Relaxed structures: amorphous Hf69Sc31 oxynitride with 23% N

A learned potential made each cell by melting and quenching, and DFT then relaxed it at 0 K.

A cell of the glass, with its volume free (Hf26N14O49Sc12), relaxed in r2SCAN+rVV10:
101
Lattice="10.8299 0 0 0 10.8299 0 0 0 10.8299" pbc="T T T"
Sc 3.121 7.497 0.182
Hf 8.734 9.56 0.164
O 7.929 5.202 0.497
Hf 3.515 1.459 0.7
O 2.499 3.392 0.772
Hf 6.498 6.736 0.754
O 4.901 0.034 0.925
O 9.509 0.593 0.917
O 2.059 9.104 0.936
N 9.562 7.797 0.95
O 5.156 8.257 1.179
O 5.011 2.919 1.349
Hf 6.972 3.503 1.528
Hf 3.854 4.694 1.65
Hf 9.647 5.745 1.617
O 2.543 6.256 1.801
O 5.809 5.184 2.193
O 7.834 9.794 2.261
N 2.556 0.9 2.448
O 7.613 6.976 2.516
O 0.289 4.46 2.64
Sc 5.635 9.818 2.567
O 7.61 2.084 2.805
Hf 1.751 9.731 2.772
Hf 9.071 0.609 2.86
Sc 1.555 2.648 2.901
O 8.369 4.595 2.959
Hf 9.17 8.311 3.017
O 10.526 6.853 3.202
O 10.454 2.009 3.28
O 3.776 9.564 3.343
N 10.506 9.87 3.311
O 2.93 4.225 3.362
O 5.449 0.749 3.519
Hf 1.496 5.933 3.671
O 2.064 7.864 3.95
Hf 6.626 6.03 4.109
Hf 9.703 3.658 4.166
O 6.111 8.206 4.18
O 4.602 6.159 4.444
Hf 3.608 0.605 4.472
O 6.06 4.062 4.725
Hf 6.514 1.947 4.806
O 2.147 2.237 4.803
Hf 4 8.051 4.789
O 7.959 0.357 4.95
O 1.792 10.384 4.937
O 10.612 5.165 5.128
Sc 4.017 4.239 5.165
O 8.973 8.432 5.173
O 8.207 3.058 5.296
O 4.54 2.155 5.424
Hf 0.014 9.415 5.473
O 4.948 10.006 5.541
O 2.315 5.389 5.632
Sc 7.032 9.385 5.555
O 10.639 2.62 5.934
N 7.591 6.124 5.981
Sc 1.343 1.197 6.344
Sc 1.022 4.097 6.505
Hf 9.753 6.515 6.521
O 10.48 0.109 6.629
N 0.482 7.841 6.613
Sc 8.993 1.717 6.716
Hf 6.973 4.257 6.839
N 3.556 7.872 6.751
O 3.164 0.365 6.994
N 6.62 2.03 7.071
O 4.736 4.141 7.1
O 6.424 8.9 7.393
Sc 4.407 1.934 7.526
Hf 4.366 9.593 7.514
O 2.056 2.704 7.621
Hf 1.995 6.823 7.617
O 8.715 3.735 7.712
O 0.328 5.428 7.697
Hf 7.17 7.182 8.282
N 9.092 6.767 8.475
O 8.896 1.098 8.62
O 5.3 0.337 8.74
N 6.584 5.289 8.691
O 2.693 5.08 8.842
Hf 7.036 1.496 9.113
Hf 4.634 4.681 9.051
O 4.298 2.786 9.5
Sc 8.96 4.55 9.482
N 1.646 7.568 9.511
N 3.816 9.029 9.47
Hf 1.758 3.181 9.596
O 10.648 3.039 9.7
N 10.42 9.643 9.825
Hf 10.497 7.452 9.853
Sc 1.796 9.758 9.854
Sc 10.421 1.011 10.003
N 1.869 1.109 10.147
N 7.088 8.1 10.161
Hf 5.542 9.605 10.324
O 7.236 10.78 10.37
O 7.469 2.891 10.499
O 10.467 5.498 10.661
O 4.625 5.858 10.82

A cell of the glass, with its volume free (Hf27N15O48Sc11), relaxed in r2SCAN+rVV10:
101
Lattice="10.7191 0 0 0 10.7191 0 0 0 10.7191" pbc="T T T"
O 5.961 1.323 0.113
N 5.15 9.182 0.119
O 6.597 5.424 0.169
O 2.347 10.324 0.245
O 7.9 8.836 0.252
O 8.857 3.795 0.442
N 2.13 7.541 0.419
O 3.938 4.707 0.557
O 8.875 0.907 0.742
O 1.193 4.908 0.775
Hf 4.138 0.459 0.962
N 9.559 6.381 1.061
O 0.463 2.314 1.329
N 10.415 9.403 1.296
Sc 1.71 9.015 1.739
O 6.297 3.36 1.816
Sc 10.17 4.541 1.83
Sc 2.856 5.913 1.756
O 6.856 7.314 1.917
Hf 8.891 8.099 1.937
Hf 7.186 1.356 2.049
Hf 7.164 5.217 2.141
O 5.864 10.655 2.247
Hf 10.124 0.373 2.476
N 3.8 1.869 2.545
O 4.295 7.004 2.517
N 3.522 9.661 2.532
Hf 5.385 8.704 2.641
Hf 1.869 2.659 2.839
O 8.327 10.08 3.107
O 8.947 1.936 3.211
N 1.261 0.713 3.321
O 1.359 7.027 3.336
O 8.705 4.756 3.352
N 3.089 4.546 3.514
Hf 4.933 3.44 3.609
O 0.35 3.844 3.659
Hf 3.374 0.297 3.942
O 6.38 1.902 3.85
O 8.839 7.519 3.885
N 6.218 5.216 4.002
O 10.641 9.609 4.241
Sc 4.563 6.462 4.487
O 5.596 8.159 4.527
Sc 1.496 5.257 4.596
Hf 9.225 3.157 4.812
O 2.3 2.125 4.954
Hf 1.268 8.163 5.022
Hf 8.073 6.056 5.093
Hf 8.76 9.362 5.097
O 4.792 0.051 5.383
Hf 0.874 0.555 5.476
N 2.366 9.826 5.474
O 2.751 6.748 5.569
N 4.787 3.082 5.693
Hf 6.234 1.395 5.784
O 9.673 4.933 5.797
O 7.878 0.273 5.981
O 7.553 3.022 6.077
N 10.404 2.227 6.226
N 8.054 7.864 6.286
O 0.196 7.289 6.353
O 1.764 4.478 6.523
O 4.997 6.037 6.6
O 10.166 10.178 6.579
Hf 3.026 2.874 6.71
O 7.429 5.5 7.014
Hf 3.761 10.036 7.024
Hf 5.947 4.179 7.105
O 2.429 1.009 7.295
Sc 6.364 7.442 7.362
Hf 9.22 0.988 7.55
Hf 10.696 3.979 7.596
Hf 3.164 6.241 7.558
O 5.575 1.337 7.744
Sc 9.461 7.279 7.717
O 5.61 9.28 7.702
O 2.931 8.299 7.828
O 3.877 4.194 8.133
O 9.095 2.948 8.564
O 9.919 5.534 8.763
O 7.969 10.622 8.842
N 1.054 2.983 9.046
O 6.463 3.749 8.975
O 1.81 5.814 8.973
O 7.578 7.09 8.98
O 3.791 10.523 9.037
N 10.554 0.598 9.189
O 4.694 6.993 9.205
Hf 6 10.714 9.166
O 10.327 8.209 9.297
Sc 2.014 1.006 9.364
Sc 8.065 4.868 9.508
Hf 3.439 8.549 9.861
Sc 2.502 4.099 9.965
Hf 9.493 9.85 10.176
Hf 10.084 2.321 10.303
O 3.441 2.171 10.403
Hf 0.427 6.623 10.376
Hf 6.371 7.463 10.531
Sc 5.339 3.429 10.637

A cell of the glass, with its volume free (Hf25N14O47Sc12), relaxed in r2SCAN+rVV10:
98
Lattice="10.6752 0 0 0 10.6752 0 0 0 10.6752" pbc="T T T"
O 0.414 2.922 0
Hf 2.63 7.764 0.019
Hf 5.676 4.556 0.059
O 5.943 8.579 0.074
O 0.109 0.007 0.227
Hf 9.119 3.727 0.32
Hf 7.537 7.372 0.419
N 9.035 8.691 0.79
Hf 6.61 1.736 0.949
Hf 1.436 1.41 1.013
O 8.993 5.86 1.014
Hf 2.864 4.546 1.199
Hf 4.47 10.117 1.221
O 4.777 2.861 1.263
O 7.215 3.874 1.349
O 4.585 5.569 1.45
Sc 10.423 7.184 1.498
N 1.758 6.283 1.591
O 3.561 8.37 1.766
Hf 9.611 10.267 1.981
O 2.898 0.421 2.111
O 8.164 1.06 2.22
O 9.825 3.618 2.204
N 2.118 3.008 2.335
O 6.873 6.892 2.373
N 5.568 0.659 2.487
O 0.605 8.884 2.625
O 0.28 0.999 2.74
Sc 8.46 4.835 3.033
Hf 4.073 2.089 3.197
Hf 2.238 7.68 3.17
Sc 5.362 5.65 3.315
O 8.388 9.567 3.485
Hf 0.423 2.993 3.636
O 9.172 6.747 3.639
Hf 7.088 0.476 3.965
N 4.282 4.074 4.05
O 3.836 6.744 4.009
Hf 7.482 7.895 4.101
Sc 1.524 10.623 4.127
O 7.06 4.165 4.479
N 9.724 4.273 4.666
O 1.176 6.731 4.713
O 2.807 8.965 4.745
N 3.099 1.103 4.865
O 5.609 1.808 4.924
O 6.115 6.683 5.023
N 6.129 9.522 5.046
O 1.533 3.883 5.097
Sc 2.82 5.307 5.106
O 0.478 1.611 5.168
Hf 9.898 6.209 5.457
O 0.431 9.687 5.568
N 8.279 0.87 5.682
Sc 4.659 7.922 5.652
Hf 5.511 3.757 5.772
Hf 8.509 3.167 5.934
O 8.403 7.86 5.984
Sc 4.658 0.338 6.066
Hf 2.253 2.343 6.211
Hf 1.628 8.34 6.461
O 3.57 3.932 6.645
O 3.135 6.782 6.613
Sc 10.265 0.558 6.717
Hf 7.577 9.698 6.701
O 8.525 5.286 6.757
O 6.829 2.939 7.06
O 0.22 7.014 7.059
O 3.59 9.477 7.247
O 5.516 5.333 7.382
O 3.799 1.428 7.627
O 9.418 2.454 7.579
O 6.187 8.188 7.602
O 6.181 0.11 7.712
N 1.146 1.545 7.749
Hf 7.216 6.417 7.793
Hf 3.525 5.363 8.197
O 0.935 9.399 8.152
O 8.889 10.365 8.171
O 1.469 4.878 8.283
Sc 7.572 1.667 8.511
Hf 2.384 0.064 8.551
Hf 0.348 3.263 8.717
Sc 10.408 6.283 8.852
O 8.657 7.473 9.032
Hf 5.192 9.422 9.07
N 9.537 4.551 9.233
O 3.756 6.998 9.332
Sc 4.356 2.187 9.503
O 6.23 2.953 9.643
Sc 9.96 9.271 9.612
O 6.697 5.974 9.767
N 3.718 4.216 9.924
O 2.619 1.436 10.095
N 3.329 9.591 10.072
O 0.612 7.621 10.217
N 5.532 0.481 10.315
O 8.372 1.914 10.372

A cell of the glass, with its volume free (Hf27N15O48Sc11), relaxed in r2SCAN+rVV10:
101
Lattice="10.7408 0 0 0 10.7408 0 0 0 10.7408" pbc="T T T"
O 5.996 0.236 0.097
Hf 4.831 6.624 0.071
O 2.459 6.469 0.175
O 6.068 8.344 0.186
O 0.169 0.928 0.429
O 3.274 9.61 0.423
Hf 7.395 4.411 0.601
Hf 2.207 0.787 0.674
Sc 5.103 2.059 0.769
Sc 9.509 8.41 0.787
Hf 1.97 8.124 1.38
Hf 10.468 4.063 1.543
Hf 5.17 9.559 1.518
O 3.98 3.955 1.624
O 6.077 5.701 1.669
O 0.199 7.277 1.749
O 4.028 7.694 1.746
O 3.973 0.773 1.911
N 1.381 2.709 1.888
O 8.704 5.285 1.884
O 6.57 3.083 2.162
O 1.322 10.17 2.183
Sc 10.627 1.09 2.446
O 8.837 0.218 2.699
O 9.402 2.753 2.713
N 8.749 8.087 2.786
O 6.295 0.471 2.925
O 0.651 5.11 3.013
Hf 7.547 6.528 3.085
N 5.974 8.489 3.176
Hf 5.227 4.401 3.257
Hf 2.229 3.86 3.41
Hf 7.797 1.822 3.46
O 2.061 7.852 3.476
O 3.527 5.526 3.639
Hf 10.47 6.898 3.758
Hf 7.64 9.561 3.764
Hf 4.55 0.941 3.945
Hf 4.192 7.459 3.9
O 3.516 9.921 4.091
Hf 1.46 9.742 4.167
N 4.18 2.96 4.273
O 5.932 6.021 4.348
O 0.577 0.817 4.415
N 8.844 5.759 4.609
O 10.524 8.775 4.767
O 7.137 3.097 4.935
O 8.104 0.485 5.263
N 1.59 3.412 5.26
O 7.667 8.525 5.477
N 5.424 0.291 5.571
O 0.714 6.615 5.602
Hf 8.33 4.301 6.012
N 4.394 7.761 5.996
Hf 3.537 3.485 6.245
Sc 6.371 7.113 6.176
O 1.985 9.504 6.152
Hf 0.637 1.613 6.293
Hf 4.012 9.763 6.264
O 2.694 1.336 6.431
Sc 0.696 4.85 6.419
O 9.982 3.203 6.57
Sc 6.518 1.593 6.665
Hf 0.446 8.326 6.714
O 4.873 5.077 6.778
Hf 8.406 9.806 6.909
O 7.323 5.596 7.189
N 10.418 10.499 7.269
O 2.388 4.835 7.377
N 4.809 2.563 7.645
O 7.547 3.135 7.686
Sc 3.587 6.38 7.73
O 9.469 8.093 7.687
O 6.918 8.145 7.943
N 7.116 0.156 8.106
O 10.09 5.317 8.141
O 1.73 7.461 8.125
O 1.178 2.484 8.214
N 4.107 10.218 8.259
Hf 3.278 1.351 8.411
Hf 5.902 4.226 8.369
Sc 8.298 6.722 8.631
Hf 10.262 3.404 8.925
O 9.442 1.586 9.079
Sc 5.829 9.35 9.107
O 4.316 7.721 9.171
Sc 2.655 9.018 9.275
O 1.851 0.186 9.416
Hf 10.56 10.552 9.447
N 4.263 5.002 9.567
Sc 0.546 6.632 9.725
Hf 7.657 1.039 9.776
O 6.826 5.626 9.835
O 6.518 2.857 10.202
O 9.343 6.87 10.303
N 0.672 8.722 10.341
O 8.75 10.065 10.343
N 3.382 2.186 10.354
O 0.758 4.466 10.371
O 9.132 3.611 10.685
Hf 2.823 4.144 10.704

A cell of the glass, with its volume free (Hf26N14O49Sc12), relaxed in r2SCAN+rVV10:
101
Lattice="10.8118 0 0 0 10.8118 0 0 0 10.8118" pbc="T T T"
Sc 3.848 3.671 0.013
O 5.347 10.434 0.096
O 8.414 4.545 0.17
Sc 0.48 8.485 0.423
Hf 6.075 1.484 0.605
Sc 1.155 1.071 0.669
Hf 9.275 2.823 0.742
N 0.055 4.297 0.961
O 7.247 6.466 0.97
Hf 9.466 5.982 1.265
Sc 7.44 8.484 1.28
O 3.277 5.129 1.452
O 2.983 8.455 1.515
O 5.071 3.095 1.597
Hf 6.748 4.453 1.57
O 0.698 6.936 1.705
O 2.755 0.81 1.803
N 7.602 2.444 1.855
Hf 4.407 6.866 1.915
Hf 4.161 10.088 1.93
O 0.5 9.789 2.074
O 10.476 1.51 2.211
Hf 1.415 4.993 2.31
O 5.539 0.661 2.449
O 8.909 7.602 2.505
N 5.669 8.543 2.522
O 7.963 10.109 2.775
O 2.302 3.17 2.986
N 8.33 4.859 3.038
N 5.52 5.436 3.032
Hf 1.817 8.503 3.295
Hf 9.869 10.575 3.329
Sc 4.189 3.82 3.392
O 2.911 6.763 3.51
Hf 6.939 1.517 3.578
Hf 2.076 1.252 3.694
N 0.065 5.231 3.843
N 3.139 10.072 3.771
Hf 9.753 3.561 4.15
O 10.75 8.364 4.112
Hf 6.73 9.065 4.191
Hf 9.542 6.72 4.295
O 8.838 1.484 4.421
N 5.913 3.029 4.527
Hf 6.783 4.966 4.584
O 0.596 0.057 4.737
O 0.588 2.565 4.887
O 7.543 7.2 4.969
N 6.365 0.1 5.113
O 3.304 4.596 5.237
O 3.26 1.485 5.344
O 9.026 9.688 5.277
Hf 3.612 6.626 5.448
O 2.122 8.354 5.516
O 8.698 4.475 5.614
O 5.026 8.368 5.578
Sc 3.595 9.939 5.786
O 5.502 5.789 5.934
Hf 0.166 9.141 6.028
Hf 5.203 1.707 6.175
O 10.262 6.916 6.269
Hf 8.153 0.41 6.357
Hf 0.859 1.514 6.543
Sc 6.397 7.321 6.746
O 1.802 10.513 6.982
O 7.025 1.987 7.141
Hf 3.043 4.229 7.24
N 2.703 6.29 7.232
O 4.762 0.114 7.34
N 9.904 1.088 7.3
Sc 9.056 5.348 7.399
O 4.775 3.274 7.466
O 1.566 2.961 7.719
Sc 0.791 6.722 7.921
O 8.054 7.045 8.009
N 0.01 8.76 8.063
N 7.78 10.157 8.117
O 5.417 6.772 8.337
O 7.477 4.709 8.392
O 10.659 5.086 8.505
O 3.857 8.883 8.728
Hf 1.951 9.463 8.733
Hf 6.437 3.071 8.788
Hf 8.905 8.604 9.007
Sc 5.629 9.875 8.994
Hf 9.108 0.739 9.215
Sc 3.595 6.822 9.233
O 2.882 4.751 9.326
O 1.7 7.592 9.643
Sc 0.949 3.732 9.716
Hf 6.729 6.267 9.752
O 4.963 2.143 9.896
O 7.034 8.394 10.05
N 7.7 1.904 10.058
O 10.518 1.987 10.123
O 5.855 4.482 10.362
O 1.456 10.277 10.372
O 9.47 10.006 10.456
O 9.641 7.349 10.557
O 2.199 2.574 10.691
O 4.853 6.835 10.803
